Relaxed structures: Ta8Nb3

Hydrostatic pressure was applied to Ta8Nb3. The atoms and the lattice relaxed at each pressure.

Ta8Nb3 (C2/m), at 1.5 GPa, relaxed in r2SCAN (VASP):
{"group": "C2/m", "cell": {"a": 15.503, "b": 4.65, "c": 5.475, "beta": 90.2}, "sites": [["Nb", "2a", 0, 0, 0], ["Nb", "4i", 0.1379, 0.5, 0.1814], ["Ta", "4i", 0.044, 0.5, 0.7308], ["Ta", "4i", 0.0914, 0, 0.4511], ["Ta", "4i", 0.1814, 0, 0.9099], ["Ta", "4i", 0.2255, 0.5, 0.6328]]}

Ta8Nb3 (C2/m), at 1.5 GPa, relaxed in PBEsol (VASP):
{"group": "C2/m", "cell": {"a": 15.379, "b": 4.612, "c": 5.427, "beta": 90.01}, "sites": [["Nb", "2a", 0, 0, 0], ["Nb", "4i", 0.1377, 0.5, 0.1815], ["Ta", "4i", 0.0442, 0.5, 0.7304], ["Ta", "4i", 0.0913, 0, 0.4511], ["Ta", "4i", 0.1815, 0, 0.9099], ["Ta", "4i", 0.2257, 0.5, 0.633]]}

Ta8Nb3 (C2/m), at 3 GPa, relaxed in r2SCAN (VASP):
{"group": "C2/m", "cell": {"a": 15.467, "b": 4.638, "c": 5.461, "beta": 90.2}, "sites": [["Nb", "2a", 0, 0, 0], ["Nb", "4i", 0.1379, 0.5, 0.1814], ["Ta", "4i", 0.044, 0.5, 0.7309], ["Ta", "4i", 0.0914, 0, 0.451], ["Ta", "4i", 0.1814, 0, 0.9099], ["Ta", "4i", 0.2255, 0.5, 0.6328]]}

Ta8Nb3 (C2/m), at 3 GPa, relaxed in PBEsol (VASP):
{"group": "C2/m", "cell": {"a": 15.341, "b": 4.602, "c": 5.412, "beta": 90.02}, "sites": [["Nb", "2a", 0, 0, 0], ["Nb", "4i", 0.1377, 0.5, 0.8185], ["Ta", "4i", 0.0442, 0.5, 0.2695], ["Ta", "4i", 0.0913, 0, 0.549], ["Ta", "4i", 0.1815, 0, 0.0901], ["Ta", "4i", 0.2257, 0.5, 0.367]]}

Ta8Nb3 (C2/m), at 4.5 GPa, relaxed in r2SCAN (VASP):
{"group": "C2/m", "cell": {"a": 15.432, "b": 4.627, "c": 5.448, "beta": 90.19}, "sites": [["Nb", "2a", 0, 0, 0], ["Nb", "4i", 0.1379, 0.5, 0.1814], ["Ta", "4i", 0.044, 0.5, 0.7309], ["Ta", "4i", 0.0913, 0, 0.4509], ["Ta", "4i", 0.1814, 0, 0.91], ["Ta", "4i", 0.2255, 0.5, 0.6328]]}

Ta8Nb3 (C2/m), at 4.5 GPa, relaxed in PBEsol (VASP):
{"group": "C2/m", "cell": {"a": 15.305, "b": 4.593, "c": 5.399, "beta": 90.04}, "sites": [["Nb", "2a", 0, 0, 0], ["Nb", "4i", 0.1377, 0.5, 0.8185], ["Ta", "4i", 0.0442, 0.5, 0.2695], ["Ta", "4i", 0.0913, 0, 0.5491], ["Ta", "4i", 0.1815, 0, 0.0901], ["Ta", "4i", 0.2257, 0.5, 0.367]]}
